Relaxed structures: Fm-3m Cu(100) on Fm-3m ZrB12(100)

9 cells of Cu(100) on 2 of ZrB12(100), with [01-1] along [001]; the film is strained by −2.4% and −2.4% in the plane and +3.0% along its normal. The learned potential PET-MAD placed the film on the substrate, for up to three pairs of terminations. DFT then relaxed up to 6 Å on each side of the interface, with the rest of the substrate held and the rest of the film rigid, and the same atoms of each slab alone.

The interface (B72Cu63Zr6), relaxed in r2SCAN+rVV10:
141
Lattice="5.2242 5.2242 0 -5.2242 5.2242 0 0 0 35.84" pbc="T T F"
B -0.59 0.591 6.748
B -0.99 4.23 6.678
B -4.633 4.636 6.737
B 0.591 4.636 6.737
B -0.59 5.815 6.748
B -4.226 6.218 6.679
B 0.999 6.218 6.679
B -0.99 9.454 6.678
B -1.958 3.268 7.526
B 3.266 3.268 7.526
B -3.261 7.184 7.522
B 1.963 7.184 7.522
B -1.579 1.582 7.729
B -3.643 3.642 7.722
B 1.581 3.642 7.722
B -1.579 6.807 7.729
B -0.846 2.639 8.937
B 0.852 2.583 8.937
B -2.592 4.377 8.938
B 2.632 4.377 8.938
B -2.642 6.074 8.936
B 2.582 6.074 8.936
B 0.852 7.808 8.937
B -0.846 7.863 8.937
Zr 0.001 5.222 9.179
Zr 0.002 10.446 9.179
B -1.737 1.74 10.211
B -1.714 3.511 10.198
B 1.741 3.483 10.216
B 3.51 3.511 10.198
B -3.506 6.939 10.202
B 1.718 6.939 10.202
B -1.737 6.964 10.211
B 1.741 8.707 10.216
B -0.886 0.886 11.415
B 0.886 0.886 11.415
B -4.338 4.338 11.415
B -0.886 4.338 11.415
B 0.886 4.338 11.415
B 4.338 4.338 11.415
B -0.886 6.111 11.415
B 0.886 6.111 11.415
B -0.003 1.792 12.653
Zr -2.612 2.614 12.688
Zr 2.611 2.612 12.692
B -0.001 3.458 12.675
B -3.433 5.22 12.654
B -1.768 5.223 12.675
B 1.766 5.225 12.676
B 3.431 5.227 12.652
B 0.001 6.991 12.676
B 0.003 8.656 12.653
B 0.891 0.893 13.876
B -0.893 4.333 13.936
B 0.894 4.329 13.933
B 4.331 4.332 13.874
B -0.897 6.119 13.932
B 0.889 6.114 13.938
B 4.324 6.123 13.877
B 0.898 9.549 13.88
B 1.728 1.732 15.084
B 3.491 3.494 15.081
B 3.487 6.957 15.104
B 1.731 8.713 15.11
B -1.7 3.525 15.198
B 1.701 3.522 15.2
B -1.707 6.93 15.195
B 1.694 6.919 15.202
Zr -5.221 5.226 16.021
Zr -0.006 5.224 16.059
B -0.84 2.507 16.378
B 0.847 2.498 16.373
B -2.709 4.394 16.373
B 2.733 4.366 16.379
B -2.724 6.079 16.373
B 2.719 6.055 16.378
B 0.821 7.934 16.373
B -0.866 7.956 16.378
Cu 1.696 1.701 18.214
Cu -0.01 3.428 18.229
Cu 3.467 3.472 18.217
Cu -1.8 5.219 18.23
Cu 1.789 5.226 18.228
Cu -0.004 7.018 18.229
Cu 3.471 6.97 18.213
Cu 1.706 8.735 18.211
Cu 5.176 5.215 18.664
Cu -0.009 5.222 20.012
Cu -1.76 3.489 20.105
Cu 1.72 3.469 20.096
Cu -1.763 6.952 20.097
Cu 1.723 6.973 20.104
Cu -0.029 1.79 20.193
Cu -3.461 5.219 20.188
Cu 3.396 5.219 20.202
Cu -0.03 8.647 20.196
Cu 1.721 1.74 21.981
Cu -0.022 3.502 21.972
Cu 3.449 3.468 21.983
Cu -1.744 5.221 21.971
Cu 1.693 5.219 21.974
Cu 5.195 5.219 21.98
Cu -0.025 6.938 21.973
Cu 3.451 6.97 21.984
Cu 1.721 8.7 21.982
Cu -0.026 1.737 23.827
Cu -1.767 3.478 23.827
Cu 1.715 3.478 23.827
Cu -3.509 5.22 23.827
Cu -0.026 5.22 23.827
Cu 3.457 5.22 23.827
Cu -1.767 6.961 23.827
Cu 1.715 6.961 23.827
Cu -0.026 8.702 23.827
Cu 1.715 1.738 25.638
Cu -0.026 3.479 25.638
Cu 3.457 3.479 25.638
Cu -1.767 5.221 25.638
Cu 1.715 5.221 25.638
Cu 5.198 5.221 25.638
Cu -0.026 6.962 25.638
Cu 3.457 6.962 25.638
Cu 1.715 8.703 25.638
Cu -0.028 1.736 27.464
Cu -1.77 3.477 27.464
Cu 1.713 3.477 27.464
Cu -3.511 5.219 27.464
Cu -0.028 5.219 27.464
Cu 3.455 5.219 27.464
Cu -1.77 6.96 27.464
Cu 1.713 6.96 27.464
Cu -0.028 8.702 27.464
Cu 1.713 1.735 29.24
Cu -0.028 3.477 29.24
Cu 3.455 3.477 29.24
Cu -1.77 5.218 29.24
Cu 1.713 5.218 29.24
Cu 5.196 5.218 29.24
Cu -0.028 6.96 29.24
Cu 3.455 6.959 29.24
Cu 1.713 8.701 29.24

The strained slab of Fm-3m Cu(100) alone (Cu63), relaxed in r2SCAN+rVV10:
63
Lattice="5.2242 5.2242 0 -5.2242 5.2242 0 0 0 24" pbc="T T F"
Cu 1.709 1.734 6.541
Cu -0.032 3.476 6.541
Cu 3.45 3.476 6.541
Cu -1.774 5.217 6.541
Cu 1.709 5.217 6.541
Cu 5.192 5.217 6.541
Cu -0.032 6.958 6.541
Cu 3.45 6.958 6.541
Cu 1.709 8.7 6.541
Cu -0.032 1.734 8.326
Cu -1.774 3.476 8.326
Cu 1.709 3.476 8.326
Cu -3.515 5.217 8.326
Cu -0.032 5.217 8.326
Cu 3.45 5.217 8.326
Cu -1.774 6.959 8.326
Cu 1.709 6.959 8.326
Cu -0.032 8.7 8.326
Cu 1.709 1.734 10.159
Cu -0.032 3.476 10.159
Cu 3.451 3.476 10.159
Cu -1.773 5.217 10.159
Cu 1.709 5.217 10.159
Cu 5.192 5.217 10.159
Cu -0.032 6.959 10.159
Cu 3.451 6.959 10.159
Cu 1.709 8.7 10.159
Cu -0.032 1.734 11.999
Cu -1.773 3.476 11.999
Cu 1.71 3.476 11.999
Cu -3.514 5.217 11.999
Cu -0.032 5.217 11.999
Cu 3.451 5.217 11.999
Cu -1.773 6.959 11.999
Cu 1.71 6.959 11.999
Cu -0.032 8.7 11.999
Cu 1.71 1.735 13.81
Cu -0.032 3.477 13.81
Cu 3.451 3.477 13.81
Cu -1.773 5.218 13.81
Cu 1.71 5.218 13.81
Cu 5.193 5.218 13.81
Cu -0.032 6.96 13.81
Cu 3.451 6.96 13.81
Cu 1.71 8.701 13.81
Cu -0.034 1.734 15.636
Cu -1.775 3.475 15.636
Cu 1.708 3.475 15.636
Cu -3.517 5.216 15.636
Cu -0.034 5.216 15.636
Cu 3.449 5.216 15.636
Cu -1.775 6.958 15.636
Cu 1.708 6.958 15.636
Cu -0.034 8.699 15.636
Cu 1.708 1.733 17.412
Cu -0.034 3.474 17.412
Cu 3.449 3.475 17.412
Cu -1.775 5.216 17.412
Cu 1.708 5.216 17.412
Cu 5.19 5.216 17.412
Cu -0.034 6.957 17.412
Cu 3.449 6.957 17.412
Cu 1.708 8.699 17.412

The interface (B72Cu63Zr6), relaxed in r2SCAN+rVV10:
141
Lattice="5.2242 5.2242 0 -5.2242 5.2242 0 0 0 35.84" pbc="T T F"
B -0.256 1.526 6.734
B -1.548 5.499 6.742
B 3.676 5.499 6.742
B -0.255 6.75 6.734
B -0.059 3.155 7.015
B -3.195 5.296 6.963
B 2.029 5.296 6.963
B -0.059 8.38 7.015
Zr -2.573 7.782 7.166
Zr 2.651 7.782 7.166
B -4.232 4.239 7.888
B 0.992 4.239 7.888
B -0.902 4.308 7.967
B -4.302 6.114 7.977
B 0.922 6.114 7.977
B -0.902 9.532 7.967
B -0.831 0.838 8.21
B -0.831 6.062 8.21
B 1.741 3.482 9.24
B 1.741 8.707 9.24
B -1.7 3.491 9.264
B -3.491 6.925 9.272
B 1.733 6.925 9.272
B -1.701 8.715 9.264
B -1.706 1.706 9.365
B -1.706 6.931 9.365
B 0.857 2.624 10.528
B -2.622 4.366 10.526
B 2.602 4.366 10.526
Zr -5.217 5.228 10.519
Zr 0.007 5.228 10.519
B 0.857 7.848 10.528
B -0.825 2.647 10.553
B -2.645 6.048 10.553
B 2.579 6.048 10.553
B -0.825 7.872 10.553
B -1.726 1.726 11.795
B 1.726 1.726 11.795
B -3.498 3.498 11.795
B -1.726 3.498 11.795
B 1.726 3.498 11.795
B 3.498 3.498 11.795
B -1.726 6.95 11.795
B 1.726 6.95 11.795
B -0.91 0.911 13.008
B 0.854 0.861 12.957
B -4.314 4.315 13.015
B 0.898 4.327 12.99
B -0.872 4.358 12.986
B 4.365 4.37 12.957
B -0.898 6.123 12.983
B 0.866 6.098 12.985
Zr -2.614 2.615 14.05
Zr 2.601 2.621 13.996
B -0.004 1.779 14.237
B 0.042 3.451 14.236
B -3.443 5.226 14.236
B 1.774 5.184 14.235
B 3.447 5.229 14.236
B -1.77 5.276 14.236
B -0.051 6.996 14.238
B 0.001 8.668 14.236
B -1.034 4.189 15.384
B -4.204 6.242 15.431
B 1.036 6.259 15.385
B -1.017 9.429 15.429
B -0.685 0.687 15.623
B -4.536 4.536 15.622
B 0.648 4.576 15.656
B -0.647 5.872 15.655
B -1.959 3.264 16.547
B -3.223 7.221 16.451
B 1.964 7.181 16.547
B -1.995 8.449 16.451
B 1.605 3.624 16.636
B -1.6 6.824 16.642
B -1.581 1.585 16.704
B 1.584 8.86 16.7
Cu 0.859 0.885 17.987
Cu -0.864 9.562 17.99
Cu -0.832 2.654 18.3
Cu -2.58 4.421 18.287
Cu 2.574 6.025 18.286
Cu 0.827 7.794 18.297
Cu 0.843 4.367 18.379
Cu -0.842 6.073 18.38
Cu -2.613 7.834 18.402
Cu -4.377 4.379 20.016
Cu 4.372 6.068 20.017
Cu 0.855 2.585 20.128
Cu 2.634 4.358 20.129
Cu -2.636 6.086 20.129
Cu 2.609 7.835 20.131
Cu -0.857 7.858 20.128
Cu -0.879 4.35 20.167
Cu 0.877 6.094 20.166
Cu 0.856 0.858 21.947
Cu -0.872 2.594 21.938
Cu 2.61 2.61 21.937
Cu -2.631 4.356 21.939
Cu 2.627 6.089 21.939
Cu 0.868 7.851 21.938
Cu -0.86 9.587 21.947
Cu 0.874 4.345 21.969
Cu -0.877 6.099 21.969
Cu 0.869 2.61 23.791
Cu -0.873 4.351 23.791
Cu 2.61 4.351 23.791
Cu -2.614 6.093 23.791
Cu 0.869 6.093 23.791
Cu 4.352 6.093 23.791
Cu -0.873 7.834 23.791
Cu 2.61 7.834 23.791
Cu 0.869 9.576 23.791
Cu 0.869 0.87 25.602
Cu -0.873 2.611 25.602
Cu 2.61 2.611 25.602
Cu -2.614 4.353 25.602
Cu 0.869 4.353 25.602
Cu 4.352 4.353 25.602
Cu -0.873 6.094 25.602
Cu 2.61 6.094 25.602
Cu 0.869 7.835 25.602
Cu 0.866 2.609 27.428
Cu -0.875 4.351 27.428
Cu 2.608 4.351 27.428
Cu -2.616 6.092 27.428
Cu 0.866 6.092 27.428
Cu 4.349 6.092 27.428
Cu -0.875 7.833 27.428
Cu 2.608 7.833 27.428
Cu 0.867 9.575 27.428
Cu 0.867 0.867 29.204
Cu -0.875 2.609 29.204
Cu 2.608 2.609 29.204
Cu -2.616 4.35 29.204
Cu 0.867 4.35 29.204
Cu 4.349 4.35 29.204
Cu -0.875 6.091 29.204
Cu 2.608 6.091 29.204
Cu 0.867 7.833 29.204
